Relaxed surfaces of Ba2InO4 (I4/mmm)

Miller indices refer to the conventional cell with roughly a = 4.3 Å, c = 13.5 Å. A slab's termination, or an adsorbate's site, needn't be the most stable one. Unless it was free, the lattice is the bulk crystal's, which may come from another functional.

A (001) slab (4 Ba, 2 In and 8 O atoms, net moment 2 μB), relaxed in RPBE:
14
Lattice="4.3399 0 0 0 4.3399 0 0 0 26.95" pbc="T T F"
O 0 0 7.906
Ba 2.17 2.17 8.23
O 2.17 0 10.031
O 0 2.17 10.031
In 0 0 10.131
Ba 2.17 2.17 12.05
O 0 0 12.316
O 2.17 2.17 14.634
Ba 0 0 14.9
In 2.17 2.17 16.819
O 2.17 0 16.919
O 0 2.17 16.919
Ba 0 0 18.72
O 2.17 2.17 19.044

A (001) slab with N added as an adsorbate (8 Ba, 4 In, 1 N and 16 O atoms, net moment 1.1 μB), relaxed in RPBE with the first 18 atoms held:
29
Lattice="4.3399 4.3399 0 -4.3399 4.3399 0 0 0 26.95" pbc="T T F"
O 0 0 6.656
O 0 4.34 6.656
Ba -2.17 2.17 6.98
Ba 2.17 2.17 6.98
O 0 2.17 8.781
O -2.17 4.34 8.781
O 2.17 4.34 8.781
O 0 6.51 8.781
In 0 0 8.881
In 0 4.34 8.881
Ba -2.17 2.17 10.8
Ba 2.17 2.17 10.8
O 0 0 11.066
O 0 4.34 11.066
O -2.17 2.17 13.384
O 2.17 2.17 13.384
Ba 0 0 13.65
Ba 0 4.34 13.65
In -2.17 2.17 15.564
In 2.17 2.17 15.564
O 0 2.172 15.665
O -2.168 4.34 15.665
O 2.168 4.34 15.665
O 0 6.507 15.665
Ba 0 0 17.496
Ba 0 4.34 17.482
O -2.17 2.17 17.775
O 2.17 2.17 17.775
N 0 0 20.912

A (001) slab with N added as an adsorbate (8 Ba, 4 In, 1 N and 16 O atoms, net moment 1.5 μB), relaxed in RPBE with the first 18 atoms held:
29
Lattice="4.3399 4.3399 0 -4.3399 4.3399 0 0 0 26.95" pbc="T T F"
O 0 0 6.656
O 0 4.34 6.656
Ba -2.17 2.17 6.98
Ba 2.17 2.17 6.98
O 0 2.17 8.781
O -2.17 4.34 8.781
O 2.17 4.34 8.781
O 0 6.51 8.781
In 0 0 8.881
In 0 4.34 8.881
Ba -2.17 2.17 10.8
Ba 2.17 2.17 10.8
O 0 0 11.066
O 0 4.34 11.066
O -2.17 2.17 13.384
O 2.17 2.17 13.384
Ba 0 0 13.65
Ba 0 4.34 13.65
In -2.149 2.17 15.501
In 2.149 2.17 15.501
O 0 6.51 15.987
O 0 2.17 16.122
O -2.17 4.34 16.108
O 2.17 4.34 16.108
Ba 0 4.419 17.58
Ba 0 8.601 17.58
O -1.078 6.51 19.432
O 1.078 6.51 19.432
N 0 6.51 20.142

A (001) slab (4 Ba, 2 In and 8 O atoms, net moment 2 μB), relaxed in r2SCAN:
14
Lattice="4.2228 0 0 0 4.2228 0 0 0 26.7771" pbc="T T F"
O 0 0 7.851
Ba 2.111 2.111 8.178
O 2.111 0 9.96
O 0 2.111 9.96
In 0 0 10.093
Ba 2.111 2.111 11.983
O 0 0 12.224
O 2.111 2.111 14.553
Ba 0 0 14.794
In 2.111 2.111 16.684
O 2.111 0 16.817
O 0 2.111 16.817
Ba 0 0 18.599
O 2.111 2.111 18.926

A (110) slab (8 Ba, 4 In and 16 O atoms, net moment 4 μB), relaxed in r2SCAN:
28
Lattice="5.972 0 0 -2.986 6.6523 0 0 0 27.744" pbc="T T F"
O 4.071 0 8.29
In 5.933 0 9.37
O 0.276 2.058 9.379
O 3.262 4.594 9.379
Ba 2.958 2.038 9.549
Ba -0.028 4.614 9.549
O 1.515 0 10.849
O 4.431 0 10.824
O 2.96 2.185 12.344
O -0.026 4.467 12.344
In 2.978 0 12.375
Ba 0.019 1.886 12.421
Ba 3.005 4.766 12.421
O 4.479 0 13.844
O 1.493 0 13.9
Ba 3.005 1.886 15.323
Ba 0.019 4.766 15.323
In 5.964 0 15.369
O -0.026 2.185 15.4
O 2.96 4.467 15.4
O 1.445 0 16.92
O 4.501 0 16.895
Ba -0.028 2.038 18.195
Ba 2.958 4.614 18.195
In 2.947 0 18.374
O 3.262 2.058 18.365
O 0.276 4.594 18.365
O 1.085 0 19.454

A (323) slab (20 Ba, 10 In and 40 O atoms, net moment 6 μB), relaxed in r2SCAN with the first 28 atoms held:
70
Lattice="9.4252 0 0 0.9807 11.1147 0 0 0 26.6509" pbc="T T F"
Ba 7.968 7.782 11.297
In 7.533 0.167 11.376
O 3.311 5.724 11.376
Ba 8.079 3.667 11.456
O 5.203 7.964 11.943
O 10.04 9.853 11.928
O 9.791 6.075 11.957
Ba 1.346 1.146 12.43
In 1.892 4.646 12.509
O 7.095 10.204 12.509
Ba 2.438 8.146 12.588
O 8.006 1.328 13.075
O 3.418 3.217 13.061
O 4.15 10.554 13.089
O 0.473 3.568 13.641
Ba 5.13 5.626 13.562
In 5.676 9.125 13.641
Ba 5.241 1.511 13.72
O 6.953 3.919 14.221
O 2.365 5.808 14.207
O 7.202 7.697 14.193
Ba 8.914 10.105 14.694
In 8.479 2.49 14.773
O 4.257 8.047 14.773
Ba 9.025 5.99 14.853
O 0.58 1.061 15.326
O 6.149 10.287 15.34
O 1.312 8.398 15.354
O 8.711 10.566 7.379
In 7.768 8.991 8.023
Ba 7.275 5.598 8.071
Ba 6.962 1.659 8.195
O 2.346 3.629 8.292
O 8.622 3.558 8.475
O 9.038 7.521 8.629
O 4.833 5.326 8.717
O 6.186 8.352 9.036
In 0.873 2.343 9.078
Ba 1.53 9.96 9.085
Ba 1.575 5.955 9.362
O 2.207 0.78 9.584
O 3.102 8.177 9.741
O 8.757 1.103 9.929
In 4.716 6.906 10.194
Ba 4.072 3.305 10.316
O 5.902 1.308 10.473
O 6.427 5.487 10.5
Ba 5.052 10.344 10.521
O 1.361 3.499 10.741
Ba 2.351 3.451 15.716
Ba 3.424 10.541 15.672
In 2.844 6.909 15.859
O 7.103 1.482 16.032
O 4.111 1.647 16.313
O 4.523 5.682 16.323
O 9.033 3.64 16.538
Ba 6.17 7.892 16.773
Ba 6.159 3.887 16.948
In 5.636 0.334 17.046
O 1.536 6.059 17.281
O 8.055 9.922 17.46
O 8.019 6.359 17.657
Ba 8.984 1.297 17.986
Ba 9.83 8.332 17.982
In 9.43 4.944 18.119
O 4.691 9.931 18.177
O 6.445 1.725 18.445
O 2.468 10.17 18.402
O 3.701 10.433 18.922
O 0.314 3.362 19.281

A (101) slab (12 Ba, 6 In and 24 O atoms, net moment 6 μB), relaxed in r2SCAN:
42
Lattice="7.2918 0 0 2.4455 8.0838 0 0 0 27.8749" pbc="T T F"
O 3.565 7.747 7.935
Ba 3.024 1.248 8.71
Ba 4.285 5.347 8.673
O 6.463 4.662 9.587
In 7.26 0.004 9.719
O 5.232 0.624 9.696
O 0.747 1.998 9.87
In 8.444 4.064 9.936
O 1.957 6.006 9.895
O 3.221 3.436 10.058
O 4.52 7.448 10.237
Ba 5.591 2.739 11.346
Ba 6.837 6.732 11.367
O 6.731 0.173 11.848
O 8.058 4.181 11.997
Ba 1.711 1.672 12.526
Ba 2.948 5.742 12.541
O 4.067 0.984 13.245
O 5.3 5.014 13.435
In 6.038 0.383 13.908
O 6.68 2.391 13.937
O 7.903 6.433 13.937
In 7.322 4.399 13.967
O 3.215 7.851 14.44
O 2.002 3.797 14.629
Ba 4.358 3.11 15.349
Ba 5.566 7.124 15.334
O 5.303 0.6 15.878
O 6.63 4.609 16.027
Ba 7.77 2.042 16.529
Ba 8.969 6.133 16.508
O 3.995 5.418 17.637
O 2.848 1.346 17.817
In 4.917 0.718 17.939
O 5.322 2.784 18.004
O 6.557 6.859 17.98
O 8.128 4.157 18.179
In 6.101 4.777 18.155
O 6.898 0.119 18.288
Ba 3.045 3.534 19.165
Ba 4.23 7.518 19.202
O 4.95 5.119 19.94

A (312) slab (16 Ba, 8 In and 32 O atoms, net moment 6 μB), relaxed in r2SCAN with the first 22 atoms held:
56
Lattice="7.2918 0 0 2.4007 12.4258 0 0 0 26.2741" pbc="T T F"
In 3.623 8.602 11.173
Ba 7.809 3.074 11.549
O 5.596 9.378 11.599
O 6.68 0.477 11.828
O 4.235 6.69 11.828
O 2.873 4.001 12.057
Ba 7.952 10.306 12.107
In 4.846 4.778 12.482
O 6.819 5.554 12.908
Ba 4.141 11.676 12.858
O 5.458 2.866 13.137
O 3.012 9.079 13.137
O 4.096 0.177 13.366
Ba 1.883 6.482 13.416
In 6.069 0.954 13.792
O 0.75 1.73 14.217
Ba 5.363 7.852 14.167
O 4.235 5.255 14.446
O 9.081 11.468 14.446
Ba 3.106 2.658 14.726
O 7.72 8.779 14.675
In 2.401 9.556 15.101
O 4.844 4.747 7.727
O 3.168 11.474 8.042
Ba 1.898 9.28 8.453
In 6.395 3.786 8.645
O 4.241 8.22 9.131
O 6.312 1.848 9.175
O 8.002 4.849 9.235
Ba 5.364 10.732 9.193
O 7.757 11.259 9.542
Ba 3.066 5.607 9.557
In 7.147 0.045 9.736
O 5.276 4.316 10.379
Ba 6.527 6.852 10.402
O 3.046 10.554 10.433
O 1.819 0.773 10.535
O 1.607 7.895 10.661
Ba 4.263 1.754 10.913
Ba 6.651 4.008 15.377
O 4.437 10.281 15.652
O 2.966 7.649 15.91
Ba 6.823 11.279 15.867
O 5.662 1.431 15.982
O 1.63 5.148 16.105
In 3.686 5.689 16.401
Ba 0.587 0.13 16.65
O 5.408 6.912 16.927
Ba 7.888 7.4 17.006
O 2.944 0.819 17.091
O 4.533 3.938 17.155
O 9.069 9.953 17.171
In 4.483 1.988 17.615
Ba 4.094 8.981 17.753
O 6.522 0.593 19.123
O 5.567 1.431 19.438

A (110) slab (16 Ba, 8 In and 32 O atoms, net moment 6 μB), relaxed in r2SCAN with the first 28 atoms held:
56
Lattice="7.2918 0 0 -2.4007 10.8966 0 0 0 26.251" pbc="T T F"
O 0.611 1.362 10.886
O 1.834 4.086 10.886
O 3.057 6.81 10.886
O 4.28 9.535 10.886
In 0 0 12.379
O 5.319 0.886 12.379
Ba 2.963 1.943 12.379
Ba -0.517 3.505 12.379
O 4.418 4.563 12.379
In 2.446 5.448 12.379
O 0.473 6.334 12.379
Ba 5.408 7.391 12.379
Ba 1.928 8.953 12.379
O -0.428 10.011 12.379
O 0.611 1.362 13.872
O 1.834 4.086 13.872
O 3.057 6.81 13.872
O 4.28 9.535 13.872
Ba 5.552 0.781 15.365
O 3.196 1.839 15.365
In 1.223 2.724 15.365
O -0.75 3.61 15.365
Ba 4.186 4.667 15.365
Ba 0.706 6.229 15.365
O 5.641 7.287 15.365
In 3.668 8.172 15.365
O 1.696 9.058 15.365
Ba -0.661 10.116 15.365
O 4.294 9.578 7.396
O 4.822 10.721 7.522
O 1.841 4.15 7.931
O 2.931 6.548 8.328
In 1.214 2.748 9.423
Ba 4.187 4.546 9.438
Ba 0.602 6.189 9.444
In 3.681 8.175 9.406
O 3.058 1.713 9.483
O 6.502 3.404 9.463
O -1.605 7.495 9.479
O 1.832 9.214 9.515
Ba 5.422 0.824 9.615
Ba -0.527 10.054 9.614
O 0.648 1.44 17.028
O 3.093 6.888 17.025
O 1.782 3.972 17.073
O 4.228 9.422 17.068
Ba 3.084 1.868 18.064
Ba -0.656 3.544 18.064
Ba 5.531 7.316 18.065
Ba 1.79 8.993 18.065
In 2.444 5.447 18.331
In 4.889 10.893 18.331
O 5.431 0.858 18.565
O 4.322 4.63 18.567
O 0.588 6.312 18.566
O -0.526 10.072 18.565

A (100) slab (10 Ba, 5 In and 20 O atoms, net moment 5 μB), relaxed in r2SCAN:
35
Lattice="4.2228 0 0 0 13.3047 0 0 0 24.2457" pbc="T T F"
O 2.111 0 7.773
O 2.111 6.652 7.789
In 0 0 7.892
O 0 2.108 8.116
Ba 0 4.706 8.095
Ba 0 8.599 8.095
O 0 11.196 8.116
O 2.111 4.477 9.901
O 2.111 8.828 9.901
O 0 0 10.028
Ba 2.111 1.885 10.017
O 0 6.652 10.002
In 2.111 6.652 9.965
Ba 2.111 11.419 10.017
In 0 0 12.123
O 2.111 0 12.123
O 0 2.188 12.123
Ba 0 4.769 12.123
O 2.111 6.652 12.123
Ba 0 8.536 12.123
O 0 11.117 12.123
O 0 0 14.217
Ba 2.111 1.885 14.229
O 0 6.652 14.244
Ba 2.111 11.419 14.229
O 2.111 4.477 14.345
In 2.111 6.652 14.28
O 2.111 8.828 14.345
O 0 2.108 16.129
O 0 11.196 16.129
Ba 0 4.706 16.151
Ba 0 8.599 16.151
In 0 0 16.353
O 2.111 0 16.473
O 2.111 6.652 16.457

A (323) slab (20 Ba, 10 In and 40 O atoms, net moment 6 μB), relaxed in r2SCAN with the first 25 atoms held:
70
Lattice="9.4252 0 0 0.9807 11.1147 0 0 0 27.1519" pbc="T T F"
Ba 4.184 3.302 11.798
O 8.952 1.245 11.877
In 4.73 6.802 11.877
Ba 5.276 10.302 11.957
O 1.419 3.485 12.444
O 6.256 5.373 12.43
O 6.007 1.596 12.458
Ba 7.968 7.782 12.931
In 7.533 0.167 13.01
O 3.311 5.724 13.01
Ba 8.079 3.667 13.089
O 9.791 6.075 13.59
O 5.203 7.964 13.576
O 10.04 9.853 13.562
Ba 1.346 1.146 14.063
In 1.892 4.646 14.142
O 7.095 10.204 14.142
Ba 2.438 8.146 14.221
O 8.006 1.328 14.708
O 3.418 3.217 14.694
O 4.15 10.554 14.722
Ba 5.13 5.626 15.195
O 0.473 3.568 15.275
In 5.676 9.125 15.275
Ba 5.241 1.511 15.354
O 3.066 10.025 7.029
O 6.727 7.549 8.122
O 2.386 10.123 8.155
Ba 3.33 0.953 8.436
In 3.739 4.274 8.641
O 5.201 2.938 8.829
Ba 4.289 8.215 8.777
O 9.016 10.368 8.905
O 2.006 3.434 9.119
O 5.837 10.352 9.25
In 7.561 8.961 9.526
Ba 7.142 5.49 9.716
Ba 7.008 1.425 9.887
O 4.137 5.792 9.862
O 8.651 3.603 10.312
O 8.974 7.471 10.345
O 6.108 7.824 10.645
In 0.893 2.428 10.737
O 2.41 0.958 10.834
Ba 1.326 9.916 10.842
Ba 1.396 5.907 10.991
O 3.172 8.199 11.288
O 8.039 10.144 11.251
O 7.157 7.665 15.891
O 2.303 5.765 16.003
O 6.837 3.753 16.129
Ba 8.962 10.098 16.216
Ba 8.976 5.896 16.343
In 8.547 2.445 16.466
O 4.269 8.069 16.545
O 0.72 1.064 16.711
O 1.355 8.591 17.15
O 6.234 10.057 17.339
Ba 2.289 3.442 17.412
Ba 3.301 10.534 17.385
In 2.689 7.116 17.472
O 7.27 1.269 17.919
O 4.698 5.319 17.951
O 9.159 3.812 18.069
Ba 6.157 7.597 18.321
O 3.826 1.566 18.399
In 5.517 0.559 18.499
Ba 6.733 3.812 18.821
O 7.906 6 18.754
O 3.809 6.049 18.891

A (321) slab (18 Ba, 9 In and 36 O atoms, net moment 9 μB), relaxed in r2SCAN with the first 26 atoms held:
63
Lattice="7.2918 0 0 1.1779 13.9442 0 0 0 26.8836" pbc="T T F"
O 6.68 1.011 11.4
Ba 5.363 8.746 11.567
O 7.72 9.779 11.794
O 5.458 3.672 11.983
In 2.401 10.644 11.983
O 4.373 11.509 12.173
Ba 6.73 12.542 12.4
O 4.235 6.333 12.567
Ba 1.74 0.124 12.734
O 4.096 1.157 12.96
In 6.069 2.022 13.15
O 3.012 8.994 13.15
O 0.75 2.887 13.34
Ba 3.106 3.92 13.566
O 1.789 11.655 13.733
Ba 6.586 5.445 13.901
O 1.651 6.478 14.127
O 6.68 0.371 14.317
In 3.623 7.343 14.317
O 5.596 8.208 14.506
Ba 7.952 9.241 14.733
O 5.458 3.032 14.9
Ba 4.141 10.767 15.067
O 6.497 11.8 15.294
O 4.235 5.693 15.483
In 1.178 12.665 15.483
Ba 6.617 6.851 8.233
O 1.56 8.14 8.208
O 1.927 12.476 8.19
O 5.422 9.34 8.359
In 3.527 8.55 8.543
Ba 7.82 10.433 9.032
O 5.93 4.389 9.085
Ba 4.223 12.079 9.386
O 6.467 13.354 9.505
O 4.282 6.976 9.64
In 1.19 13.915 9.636
O 1.845 0.97 9.867
Ba 4.242 1.885 10.219
O 3.065 9.724 10.191
Ba 0.615 3.375 10.585
O 6.904 6.099 10.738
O 1.79 12.247 10.728
O 2.927 4.289 10.816
In 4.811 5.287 10.753
Ba 1.962 7.19 11.299
O 3.079 13.601 15.58
Ba 4.255 0.672 15.773
O 2.952 8.227 16.121
Ba 0.586 2.058 16.154
O 2.837 3.388 16.51
In 4.847 4.045 16.628
O 6.634 5.157 16.813
O 1.657 10.942 16.762
Ba 1.81 5.82 16.87
O 7.348 13.506 17.106
Ba 5.476 7.571 17.209
O 5.604 2.299 17.517
O 7.796 8.995 17.737
In 2.606 9.366 17.834
O 4.513 10.139 17.808
Ba 6.642 11.281 18.156
O 3.15 7.409 18.527

A (211) slab (12 Ba, 6 In and 24 O atoms, net moment 6 μB), relaxed in r2SCAN with the first 16 atoms held:
42
Lattice="7.2918 0 0 3.6234 8.7009 0 0 0 26.7505" pbc="T T F"
Ba 9.175 6.943 11.371
O 5.458 3.326 11.64
Ba 5.363 8.41 11.908
O 4.096 0.702 12.271
In 6.069 1.534 12.574
O 4.235 5.884 12.574
O 8.042 2.366 12.878
Ba 3.106 3.359 13.241
O 10.304 8.443 13.509
Ba 6.586 4.826 13.777
O 8.942 5.82 14.14
O 5.458 2.301 14.444
In 3.623 6.651 14.444
O 5.596 7.483 14.748
Ba 7.952 8.476 15.111
O 4.235 4.86 15.379
O 6.227 1.369 7.699
Ba 6.574 6.987 8.334
O 8.778 8.038 8.844
O 5.892 4.482 8.903
In 10.816 8.663 8.88
O 1.91 0.66 9.041
Ba 4.289 1.836 9.528
O 4.247 6.925 9.739
Ba 7.858 3.211 10.11
O 2.888 4.107 10.578
O 6.754 0.837 10.735
In 4.776 5.094 10.651
O 6.85 5.873 10.748
Ba 7.739 1.27 15.578
O 2.785 2.301 16.31
In 4.896 3.1 16.385
O 10.297 7.305 16.368
O 6.776 4.113 16.454
Ba 9.113 4.929 16.818
O 5.434 1.265 17.226
Ba 5.454 6.355 17.37
In 9.785 8.269 18.137
O 3.789 3.741 18.169
O 7.871 7.476 18.186
O 4.455 8.59 18.567
Ba 3.061 1.165 18.66

A (301) slab (16 Ba, 8 In and 32 O atoms, net moment 8 μB), relaxed in r2SCAN with the first 21 atoms held:
56
Lattice="4.2228 0 0 -2.1114 20.0684 0 0 0 26.7709" pbc="T T F"
O 0 13.009 11.399
Ba 2.111 14.905 11.6
O 2.111 17.474 11.872
O 0 19.624 12.099
In 2.111 19.624 12.099
O 0 1.706 12.327
Ba 0 4.274 12.599
O 2.111 6.171 12.799
Ba 0 8.068 13
O 0 10.636 13.272
In 0 12.787 13.499
O 2.111 12.787 13.499
O 0 14.937 13.727
Ba 0 17.505 13.998
O 2.111 19.402 14.199
Ba 2.111 1.23 14.4
O 2.111 3.799 14.671
O 0 5.949 14.899
In 2.111 5.949 14.899
O 2.111 8.099 15.126
Ba 2.111 10.668 15.398
O 0 19.862 7.856
In 0 0.315 7.994
O 2.111 6.66 8.51
O 0 2.266 8.553
Ba 0 4.732 8.586
Ba 0 8.489 8.959
O 2.111 13.115 9.087
In 0 13.041 9.25
O 0 10.959 9.341
O 0 15.108 9.86
Ba 0 17.922 9.926
O 2.111 19.544 9.902
Ba 2.111 1.713 10.274
O 2.111 4.276 10.408
O 0 6.415 10.712
In 2.111 6.407 10.673
O 2.111 8.549 10.871
Ba 2.111 11.079 11.221
O 0 12.416 15.638
Ba 2.111 14.465 15.794
O 2.111 17.007 16.169
O 0 19.158 16.303
In 2.111 19.163 16.312
O 0 1.247 16.597
Ba 0 3.877 16.786
Ba 0 7.661 16.968
O 2.111 5.957 17.071
O 0 10.388 17.157
O 0 14.576 17.625
In 0 12.489 17.772
O 2.111 12.402 17.945
Ba 0 17.052 18.016
Ba 2.111 0.775 18.343
O 2.111 3.181 18.343
O 2.111 18.945 18.482

A (301) slab (16 Ba, 8 In and 32 O atoms, net moment 8 μB), relaxed in r2SCAN with the first 21 atoms held:
56
Lattice="4.2228 0 0 -2.1114 20.0684 0 0 0 26.7977" pbc="T T F"
In 0 13.231 11.399
O 2.111 13.231 11.399
O 0 15.381 11.627
Ba 0 17.95 11.899
O 2.111 19.846 12.099
Ba 2.111 1.675 12.3
O 2.111 4.243 12.572
O 0 6.393 12.799
In 2.111 6.393 12.799
O 2.111 8.544 13.027
Ba 2.111 11.112 13.299
O 0 13.009 13.499
Ba 2.111 14.905 13.7
O 2.111 17.474 13.972
O 0 19.624 14.199
In 2.111 19.624 14.199
O 0 1.706 14.427
Ba 0 4.274 14.698
O 2.111 6.171 14.899
Ba 0 8.068 15.1
O 0 10.636 15.371
O 0 0.797 7.979
Ba 2.111 2.212 8.316
O 0 7.029 8.363
In 2.111 7.071 8.565
O 2.111 4.916 8.754
O 2.111 9.071 9.148
O 0 13.539 9.234
Ba 2.111 11.563 9.277
Ba 2.111 15.335 9.724
In 2.111 19.95 9.903
O 0 2.182 10.026
O 2.111 0.112 10.092
O 2.111 17.829 10.141
Ba 0 4.786 10.54
O 2.111 6.528 10.636
Ba 0 8.555 10.927
O 0 11.105 11.078
In 0 12.786 15.632
O 2.111 12.802 15.597
O 0 14.939 15.974
Ba 0 17.531 16.05
O 2.111 19.328 16.276
Ba 2.111 1.159 16.504
O 2.111 8.198 16.945
In 2.111 6.099 17.001
O 2.111 3.881 17.227
O 0 5.842 17.241
Ba 2.111 10.655 17.272
Ba 2.111 14.4 17.737
O 0 12.532 17.801
O 2.111 17.062 18.217
O 0 1.257 18.341
O 0 18.976 18.405
In 2.111 19.226 18.402
Ba 0 3.67 18.651

A (001) slab with H added as an adsorbate (8 Ba, 1 H, 4 In and 16 O atoms, net moment 3 μB), relaxed in RPBE with the first 18 atoms held:
29
Lattice="4.3399 4.3399 0 -4.3399 4.3399 0 0 0 26.95" pbc="T T F"
O 0 0 6.656
O 0 4.34 6.656
Ba -2.17 2.17 6.98
Ba 2.17 2.17 6.98
O 0 2.17 8.781
O -2.17 4.34 8.781
O 2.17 4.34 8.781
O 0 6.51 8.781
In 0 0 8.881
In 0 4.34 8.881
Ba -2.17 2.17 10.8
Ba 2.17 2.17 10.8
O 0 0 11.066
O 0 4.34 11.066
O -2.17 2.17 13.384
O 2.17 2.17 13.384
Ba 0 0 13.65
Ba 0 4.34 13.65
In -2.17 2.192 15.488
In -2.17 6.505 15.575
O -0.049 2.16 15.795
O -2.17 4.336 15.839
O 0.049 6.5 15.795
O 2.17 4.361 15.871
Ba -4.295 4.294 17.546
Ba -0.045 4.294 17.546
O 2.17 2.657 17.814
O -2.17 2.747 18.571
H -2.17 2.377 19.469

A (001) slab (8 Ba, 4 In and 16 O atoms, net moment 4 μB), relaxed in RPBE with the first 18 atoms held:
28
Lattice="4.3399 4.3399 0 -4.3399 4.3399 0 0 0 26.95" pbc="T T F"
O 0 0 6.656
O 0 4.34 6.656
Ba -2.17 2.17 6.98
Ba 2.17 2.17 6.98
O 0 2.17 8.781
O -2.17 4.34 8.781
O 2.17 4.34 8.781
O 0 6.51 8.781
In 0 0 8.881
In 0 4.34 8.881
Ba -2.17 2.17 10.8
Ba 2.17 2.17 10.8
O 0 0 11.066
O 0 4.34 11.066
O -2.17 2.17 13.384
O 2.17 2.17 13.384
Ba 0 0 13.65
Ba 0 4.34 13.65
In -2.17 2.203 15.563
In 2.17 2.201 15.561
O -0.001 2.177 15.661
O 0.001 6.517 15.661
O -2.17 4.373 15.804
O 2.17 4.373 15.785
Ba 0.002 4.34 17.487
Ba 4.338 4.34 17.487
O -2.17 2.607 17.825
O 2.17 2.619 17.815

A (001) slab with O added as an adsorbate (8 Ba, 4 In and 17 O atoms, net moment 6 μB), relaxed in RPBE with the first 18 atoms held:
29
Lattice="4.3399 4.3399 0 -4.3399 4.3399 0 0 0 26.95" pbc="T T F"
O 0 0 6.656
O 0 4.34 6.656
Ba -2.17 2.17 6.98
Ba 2.17 2.17 6.98
O 0 2.17 8.781
O -2.17 4.34 8.781
O 2.17 4.34 8.781
O 0 6.51 8.781
In 0 0 8.881
In 0 4.34 8.881
Ba -2.17 2.17 10.8
Ba 2.17 2.17 10.8
O 0 0 11.066
O 0 4.34 11.066
O -2.17 2.17 13.384
O 2.17 2.17 13.384
Ba 0 0 13.65
Ba 0 4.34 13.65
In -2.17 2.17 15.545
In 2.17 2.17 15.545
O 0 2.186 15.65
O -2.154 4.34 15.65
O 2.154 4.34 15.65
O 0 6.494 15.65
Ba 0 0 17.615
Ba 0 4.34 17.57
O -2.17 2.17 17.72
O 2.17 2.17 17.72
O 0 0 20.081

A (001) slab with O added as an adsorbate (8 Ba, 4 In and 17 O atoms, net moment 2 μB), relaxed in RPBE with the first 18 atoms held:
29
Lattice="4.3399 4.3399 0 -4.3399 4.3399 0 0 0 26.95" pbc="T T F"
O 0 0 6.656
O 0 4.34 6.656
Ba -2.17 2.17 6.98
Ba 2.17 2.17 6.98
O 0 2.17 8.781
O -2.17 4.34 8.781
O 2.17 4.34 8.781
O 0 6.51 8.781
In 0 0 8.881
In 0 4.34 8.881
Ba -2.17 2.17 10.8
Ba 2.17 2.17 10.8
O 0 0 11.066
O 0 4.34 11.066
O -2.17 2.17 13.384
O 2.17 2.17 13.384
Ba 0 0 13.65
Ba 0 4.34 13.65
In -2.163 2.17 15.49
In 2.163 2.17 15.49
O 0 6.51 15.771
O 0 2.17 16.001
O -2.17 4.34 16.006
O 2.17 4.34 16.006
Ba 0 4.408 17.634
Ba 0 8.612 17.634
O -1.224 6.51 18.774
O 1.224 6.51 18.774
O 0 6.51 19.604

A (001) slab (8 Ba, 4 In and 16 O atoms, net moment 4 μB), relaxed in RPBE with the first 18 atoms held:
28
Lattice="4.3399 4.3399 0 -4.3399 4.3399 0 0 0 26.95" pbc="T T F"
O 0 0 6.656
O 0 4.34 6.656
Ba -2.17 2.17 6.98
Ba 2.17 2.17 6.98
O 0 2.17 8.781
O -2.17 4.34 8.781
O 2.17 4.34 8.781
O 0 6.51 8.781
In 0 0 8.881
In 0 4.34 8.881
Ba -2.17 2.17 10.8
Ba 2.17 2.17 10.8
O 0 0 11.066
O 0 4.34 11.066
O -2.17 2.17 13.384
O 2.17 2.17 13.384
Ba 0 0 13.65
Ba 0 4.34 13.65
In -2.146 2.17 15.573
In 2.146 2.17 15.573
O 0 6.51 15.582
O -2.17 4.34 15.655
O 2.17 4.34 15.655
O 0 2.17 15.775
Ba 0 4.443 17.476
Ba 0 8.577 17.476
O -1.899 6.51 17.783
O 1.899 6.51 17.783

A (001) slab with CO added as an adsorbate (8 Ba, 1 C, 4 In and 17 O atoms, net moment 1.9 μB), relaxed in RPBE with the first 18 atoms held:
30
Lattice="4.3399 4.3399 0 -4.3399 4.3399 0 0 0 26.95" pbc="T T F"
O 0 0 6.656
O 0 4.34 6.656
Ba -2.17 2.17 6.98
Ba 2.17 2.17 6.98
O 0 2.17 8.781
O -2.17 4.34 8.781
O 2.17 4.34 8.781
O 0 6.51 8.781
In 0 0 8.881
In 0 4.34 8.881
Ba -2.17 2.17 10.8
Ba 2.17 2.17 10.8
O 0 0 11.066
O 0 4.34 11.066
O -2.17 2.17 13.384
O 2.17 2.17 13.384
Ba 0 0 13.65
Ba 0 4.34 13.65
In -2.161 6.51 15.439
In 2.126 6.51 15.713
O 0.047 2.17 15.76
O 2.12 4.273 15.926
O -2.22 4.407 15.926
O -0.08 6.51 16.026
Ba -0.121 0.132 17.474
Ba -0.121 4.208 17.474
O -1.801 2.17 17.956
O -2 6.51 20.132
C -1.921 6.51 21.307
O -1.842 6.51 22.476

A (001) slab with C added as an adsorbate (8 Ba, 1 C, 4 In and 16 O atoms, net moment 2 μB), relaxed in RPBE with the first 18 atoms held:
29
Lattice="4.3399 4.3399 0 -4.3399 4.3399 0 0 0 26.95" pbc="T T F"
O 0 0 6.656
O 0 4.34 6.656
Ba -2.17 2.17 6.98
Ba 2.17 2.17 6.98
O 0 2.17 8.781
O -2.17 4.34 8.781
O 2.17 4.34 8.781
O 0 6.51 8.781
In 0 0 8.881
In 0 4.34 8.881
Ba -2.17 2.17 10.8
Ba 2.17 2.17 10.8
O 0 0 11.066
O 0 4.34 11.066
O -2.17 2.17 13.384
O 2.17 2.17 13.384
Ba 0 0 13.65
Ba 0 4.34 13.65
In -2.17 2.17 15.553
In 2.17 2.17 15.553
O 0 2.182 15.66
O -2.158 4.34 15.66
O 2.158 4.34 15.66
O 0 6.498 15.66
Ba 0 0 17.535
Ba 0 4.34 17.519
O -2.17 2.17 17.755
O 2.17 2.17 17.755
C 0 0 20.593

A (001) slab with C added as an adsorbate (8 Ba, 1 C, 4 In and 16 O atoms, net moment 2.4 μB), relaxed in RPBE with the first 18 atoms held:
29
Lattice="4.3399 4.3399 0 -4.3399 4.3399 0 0 0 26.95" pbc="T T F"
O 0 0 6.656
O 0 4.34 6.656
Ba -2.17 2.17 6.98
Ba 2.17 2.17 6.98
O 0 2.17 8.781
O -2.17 4.34 8.781
O 2.17 4.34 8.781
O 0 6.51 8.781
In 0 0 8.881
In 0 4.34 8.881
Ba -2.17 2.17 10.8
Ba 2.17 2.17 10.8
O 0 0 11.066
O 0 4.34 11.066
O -2.17 2.17 13.384
O 2.17 2.17 13.384
Ba 0 0 13.65
Ba 0 4.34 13.65
In -2.155 2.17 15.503
In 2.155 2.17 15.503
O 0 6.51 16.009
O 0 2.17 16.112
O -2.17 4.34 16.097
O 2.17 4.34 16.097
Ba 0 4.394 17.577
Ba 0 8.625 17.577
O -1.142 6.51 19.451
O 1.142 6.51 19.451
C 0 6.51 19.988
